Relaxed structures: I4/mmm Tb2O2Te(103) on Pnnm FeSe2(010)

3 cells of Tb2O2Te(103) on 6 of FeSe2(010), with [33-1] along [201]; the film is strained by +3.6% and −1.9% in the plane and −0.5% along its normal. The learned potential PET-MAD placed the film on the substrate, for up to three pairs of terminations. DFT then relaxed up to 6 Å on each side of the interface, with the rest of the substrate held and the rest of the film rigid, and the same atoms of each slab alone.

The interface (48 Fe, 48 O, 96 Se, 48 Tb and 24 Te atoms), relaxed in r2SCAN+rVV10:
264
Lattice="3.5716 9.5407 0 -10.7149 0 0 0 0 60.48" pbc="T T F"
Se -7.144 3.744 7.766
Se -3.573 3.744 7.766
Se -0.001 3.744 7.766
Se -7.144 8.515 7.766
Se -3.573 8.515 7.766
Se -0.001 8.515 7.766
Fe -8.931 2.478 8.666
Fe -5.36 2.478 8.666
Fe -1.788 2.478 8.666
Fe -5.359 7.248 8.666
Fe -1.788 7.248 8.666
Fe 1.784 7.248 8.666
Se -7.145 1.02 9.243
Se -3.573 1.02 9.243
Se -0.001 1.02 9.243
Se -7.145 5.79 9.243
Se -3.573 5.79 9.243
Se -0.001 5.79 9.243
Se -8.931 3.416 10.675
Se -5.359 3.416 10.675
Se -1.788 3.416 10.675
Se -5.359 8.186 10.675
Se -1.788 8.186 10.675
Se 1.784 8.186 10.675
Fe -7.145 4.764 11.428
Fe -3.573 4.764 11.428
Fe -0.001 4.764 11.428
Fe -7.145 9.534 11.428
Fe -3.573 9.534 11.428
Fe -0.001 9.534 11.428
Se -8.931 1.367 12.176
Se -5.359 1.367 12.176
Se -1.788 1.367 12.176
Se -5.359 6.138 12.176
Se -1.788 6.138 12.176
Se 1.784 6.138 12.176
Se -7.143 3.752 13.545
Se -3.572 3.752 13.545
Se 0 3.752 13.545
Se -7.143 8.523 13.545
Se -3.572 8.523 13.545
Se 0 8.523 13.545
Fe -8.929 2.385 14.295
Fe -5.357 2.385 14.295
Fe -1.786 2.385 14.295
Fe -5.357 7.156 14.295
Fe -1.786 7.156 14.295
Fe 1.786 7.156 14.295
Se -7.143 1.018 15.045
Se -3.572 1.018 15.045
Se 0 1.018 15.045
Se -7.143 5.788 15.045
Se -3.572 5.788 15.045
Se 0 5.788 15.045
Se -8.929 3.403 16.417
Se -5.357 3.403 16.417
Se -1.786 3.403 16.417
Se -5.357 8.174 16.417
Se -1.786 8.174 16.417
Se 1.786 8.174 16.417
Fe -7.143 0 17.167
Fe -3.572 0 17.167
Fe 0 0 17.167
Fe -7.143 4.77 17.167
Fe -3.572 4.77 17.167
Fe 0 4.77 17.167
Se -8.929 1.367 17.917
Se -5.357 1.367 17.917
Se -1.786 1.367 17.917
Se -5.357 6.137 17.917
Se -1.786 6.137 17.917
Se 1.786 6.137 17.917
Se -7.143 3.752 19.29
Se -3.572 3.752 19.29
Se 0 3.752 19.29
Se -7.143 8.523 19.29
Se -3.572 8.523 19.29
Se 0 8.523 19.29
Fe -8.929 2.385 20.04
Fe -5.357 2.385 20.04
Fe -1.786 2.385 20.04
Fe -5.357 7.156 20.04
Fe -1.786 7.156 20.04
Fe 1.786 7.156 20.04
Se -7.143 1.018 20.79
Se -3.572 1.018 20.79
Se 0 1.018 20.79
Se -7.143 5.788 20.79
Se -3.572 5.788 20.79
Se 0 5.788 20.79
Se -8.929 3.403 22.162
Se -5.357 3.403 22.162
Se -1.786 3.403 22.162
Se -5.357 8.174 22.162
Se -1.786 8.174 22.162
Se 1.786 8.174 22.162
Fe -7.143 0 22.912
Fe -3.572 0 22.912
Fe 0 0 22.912
Fe -7.143 4.77 22.912
Fe -3.572 4.77 22.912
Fe 0 4.77 22.912
Se -8.929 1.367 23.662
Se -5.357 1.367 23.662
Se -1.786 1.367 23.662
Se -5.357 6.137 23.662
Se -1.786 6.137 23.662
Se 1.786 6.137 23.662
Se -7.149 3.745 25.027
Se -0.001 3.748 25.026
Se -3.579 3.751 25.02
Se -7.148 8.519 25.034
Se -3.574 8.535 25.042
Se 0 8.525 25.035
Fe -8.929 2.376 25.788
Fe -5.366 2.379 25.776
Fe -1.794 2.383 25.784
Fe 1.775 7.15 25.806
Fe -5.357 7.152 25.788
Fe -1.786 7.168 25.793
Se -3.576 1.036 26.519
Se 0.001 1.03 26.524
Se -7.157 5.801 26.527
Se -3.571 5.818 26.513
Se -0.015 5.801 26.531
Se -7.15 1.028 26.559
Se -8.959 3.412 27.917
Se -5.365 3.427 27.895
Se -1.818 3.45 27.881
Se -1.787 8.229 27.946
Se -5.33 8.175 27.955
Se 1.773 8.194 27.959
Fe -0.007 0.045 28.542
Fe -7.17 4.806 28.544
Fe -3.584 4.827 28.518
Fe -0.04 4.785 28.538
Fe -3.575 0.077 28.559
Fe -7.117 0.068 28.684
Se -8.989 1.231 29.426
Se -5.368 1.472 29.434
Se -1.838 6.043 29.439
Se 1.747 5.972 29.45
Se -5.396 6.17 29.409
Se -1.724 1.307 29.466
Te -3.286 8.936 31.385
O -5.916 4.622 31.671
O 2.532 7.969 31.666
O -3.504 1.442 31.882
Tb -7.669 5.868 32.211
Tb -4.194 5.952 32.224
Tb -5.309 2.599 32.287
Tb -1.782 2.739 32.316
Tb -6.473 9.18 32.266
Te -8.994 2.87 32.398
Tb 0.761 8.984 32.417
Te -0.621 6.061 32.554
O -3.59 3.914 32.953
O -5.96 7.099 32.988
O -1.143 0.748 33.058
O -3.725 6.284 34.418
O -6.053 9.455 34.443
O -1.379 3.065 34.497
Te -4.559 1.074 35.053
Tb -7.932 1.207 35.121
Tb 0.373 4.351 35.102
Tb -1.979 7.485 35.127
Tb -0.725 1.029 35.222
Tb -3.186 4.222 35.159
Te -6.748 4.341 35.18
Tb -5.528 7.395 35.18
Te 1.599 7.548 35.227
O -3.791 8.662 35.831
O -9.744 2.295 35.883
O -1.459 5.452 35.903
O -7.476 1.469 37.286
O 0.858 4.649 37.286
O -1.523 7.83 37.286
Tb -5.721 2.663 37.941
Tb -8.102 5.843 37.941
Tb 0.232 9.023 37.941
Tb -9.283 2.623 38.044
Te -2.148 2.648 37.992
Te -4.529 5.828 37.992
Tb -0.949 5.804 38.044
Te -6.91 9.009 37.992
Tb -3.33 8.984 38.044
O -5.146 0.637 38.699
O -7.527 3.817 38.699
O 0.807 6.997 38.699
O -5.229 2.969 40.118
O -7.611 6.149 40.118
O 0.723 9.33 40.118
Te -8.235 0.968 40.824
Tb -1.093 0.983 40.773
Te 0.099 4.148 40.824
Tb -3.474 4.163 40.773
Tb -5.855 7.343 40.773
Te -2.283 7.329 40.824
Tb -4.655 0.943 40.876
Tb -7.036 4.123 40.876
Tb 1.297 7.304 40.876
O -2.9 2.137 41.531
O -5.28 5.317 41.531
O 3.053 8.497 41.531
O -0.602 1.289 42.95
O -2.983 4.469 42.95
O -5.364 7.65 42.95
Tb -9.562 2.483 43.605
Tb -1.228 5.663 43.605
Tb -3.609 8.843 43.605
Tb -2.409 2.443 43.708
Te -5.989 2.468 43.656
Te -8.37 5.649 43.656
Tb -4.79 5.624 43.708
Tb -7.171 8.804 43.708
Te -0.036 8.829 43.656
O -8.987 0.457 44.363
O -0.653 3.637 44.363
O -3.034 6.817 44.363
O -9.07 2.789 45.782
O -0.737 5.97 45.782
O -3.118 9.15 45.782
Tb -4.934 0.803 46.437
Tb -7.315 3.983 46.437
Tb 1.019 7.163 46.437
Tb -8.496 0.763 46.54
Te -1.361 0.788 46.488
Tb -0.163 3.943 46.54
Te -3.743 3.968 46.488
Te -6.124 7.149 46.488
Tb -2.544 7.124 46.54
O -6.741 1.957 47.195
O 1.593 5.137 47.195
O -0.788 8.317 47.195
O -4.453 1.128 48.583
O -6.834 4.308 48.583
O 1.5 7.488 48.583
Tb -2.727 2.378 49.173
Tb -5.108 5.558 49.173
Tb 3.226 8.738 49.173
Te 0.866 2.357 49.337
Te -1.515 5.538 49.337
Te -3.896 8.718 49.337
Tb -6.26 2.257 49.367
Tb -8.641 5.437 49.367
Tb -0.307 8.617 49.367
O -2.121 0.352 49.901
O -4.503 3.532 49.901
O -6.884 6.713 49.901
O -2.305 2.682 51.375
O -4.686 5.862 51.375
O -7.067 9.043 51.375
Tb -1.754 0.615 52.02
Tb -4.135 3.795 52.02
Tb -6.516 6.976 52.02
Tb -8.996 0.751 52.084
Tb -0.662 3.932 52.084
Tb -3.043 7.112 52.084
Te -5.028 0.538 52.165
Te -7.409 3.718 52.165
Te 0.925 6.899 52.165
O -0.064 1.886 52.773
O -2.445 5.066 52.773
O -4.826 8.246 52.773

The strained slab of I4/mmm Tb2O2Te(103) alone (48 O, 48 Tb and 24 Te atoms), relaxed in r2SCAN+rVV10:
120
Lattice="3.5716 9.5407 0 -10.7149 0 0 0 0 34.56" pbc="T T F"
O -3.477 1.531 6.712
O -5.858 4.712 6.712
O 2.475 7.892 6.711
Te -9.22 2.855 7.337
Te -0.885 6.036 7.339
Te -3.267 9.216 7.338
Tb -5.266 2.651 7.406
Tb -7.647 5.832 7.405
Tb 0.687 9.012 7.406
Tb -1.775 2.807 7.462
Tb -4.156 5.987 7.462
Tb -6.537 9.168 7.461
O -1.236 0.731 8.126
O -3.618 3.912 8.125
O -5.999 7.092 8.125
O -1.418 3.062 9.599
O -3.8 6.242 9.599
O -6.181 9.423 9.599
Tb -7.987 1.16 10.126
Tb 0.347 4.341 10.126
Tb -2.034 7.521 10.126
Te -4.383 1.053 10.17
Te -6.765 4.233 10.17
Te 1.57 7.413 10.17
Tb -0.821 1.028 10.334
Tb -3.202 4.208 10.334
Tb -5.584 7.389 10.334
O -9.797 2.289 10.924
O -1.464 5.469 10.925
O -3.845 8.649 10.925
O -7.509 1.46 12.326
O 0.825 4.64 12.326
O -1.556 7.82 12.326
Te -2.181 2.639 13.032
Tb -5.753 2.654 12.981
Tb -8.134 5.834 12.981
Te -4.562 5.819 13.032
Te -6.943 8.999 13.032
Tb 0.199 9.014 12.981
Tb -9.316 2.614 13.084
Tb -0.982 5.794 13.084
Tb -3.363 8.975 13.084
O -5.179 0.627 13.739
O -7.56 3.808 13.739
O 0.774 6.988 13.739
O -5.262 2.96 15.158
O -7.643 6.14 15.158
O 0.69 9.32 15.158
Tb -1.126 0.973 15.813
Tb -3.507 4.154 15.813
Tb -5.888 7.334 15.813
Tb -4.688 0.934 15.916
Te -8.268 0.959 15.864
Tb -7.069 4.114 15.916
Te 0.066 4.139 15.864
Te -2.315 7.319 15.864
Tb 1.264 7.294 15.916
O -2.932 2.127 16.572
O -5.313 5.308 16.572
O 3.02 8.488 16.572
O -0.635 1.28 17.99
O -3.016 4.46 17.99
O -5.397 7.64 17.99
Tb -9.594 2.474 18.645
Tb -1.261 5.654 18.645
Tb -3.642 8.834 18.645
Tb -2.442 2.434 18.748
Te -6.022 2.459 18.696
Te -8.403 5.639 18.696
Tb -4.823 5.614 18.748
Tb -7.204 8.795 18.748
Te -0.069 8.819 18.696
O -9.02 0.447 19.403
O -0.686 3.628 19.403
O -3.067 6.808 19.403
O -9.103 2.78 20.822
O -0.769 5.96 20.822
O -3.151 9.14 20.822
Tb -4.967 0.793 21.477
Te -1.394 0.779 21.528
Tb -7.348 3.974 21.477
Te -3.775 3.959 21.528
Te -6.156 7.139 21.528
Tb 0.986 7.154 21.477
Tb -8.529 0.754 21.58
Tb -0.195 3.934 21.58
Tb -2.577 7.114 21.58
O -6.773 1.948 22.236
O 1.56 5.128 22.236
O -0.821 8.308 22.236
O -4.486 1.118 23.623
O -6.867 4.299 23.623
O 1.467 7.479 23.623
Tb -2.76 2.369 24.214
Tb -5.141 5.549 24.214
Tb 3.193 8.729 24.214
Tb -6.293 2.248 24.407
Te 0.833 2.348 24.377
Tb -8.674 5.428 24.407
Te -1.548 5.529 24.377
Tb -0.34 8.608 24.407
Te -3.929 8.709 24.377
O -2.154 0.343 24.942
O -4.535 3.523 24.942
O -6.916 6.703 24.942
O -2.337 2.673 26.415
O -4.718 5.853 26.415
O -7.099 9.033 26.415
Tb -1.787 0.606 27.061
Tb -9.029 0.742 27.124
Tb -4.168 3.786 27.061
Tb -0.695 3.922 27.124
Tb -6.549 6.966 27.061
Tb -3.076 7.103 27.124
Te -5.061 0.529 27.205
Te -7.442 3.709 27.205
Te 0.892 6.889 27.205
O -0.097 1.876 27.813
O -2.478 5.057 27.813
O -4.859 8.237 27.813
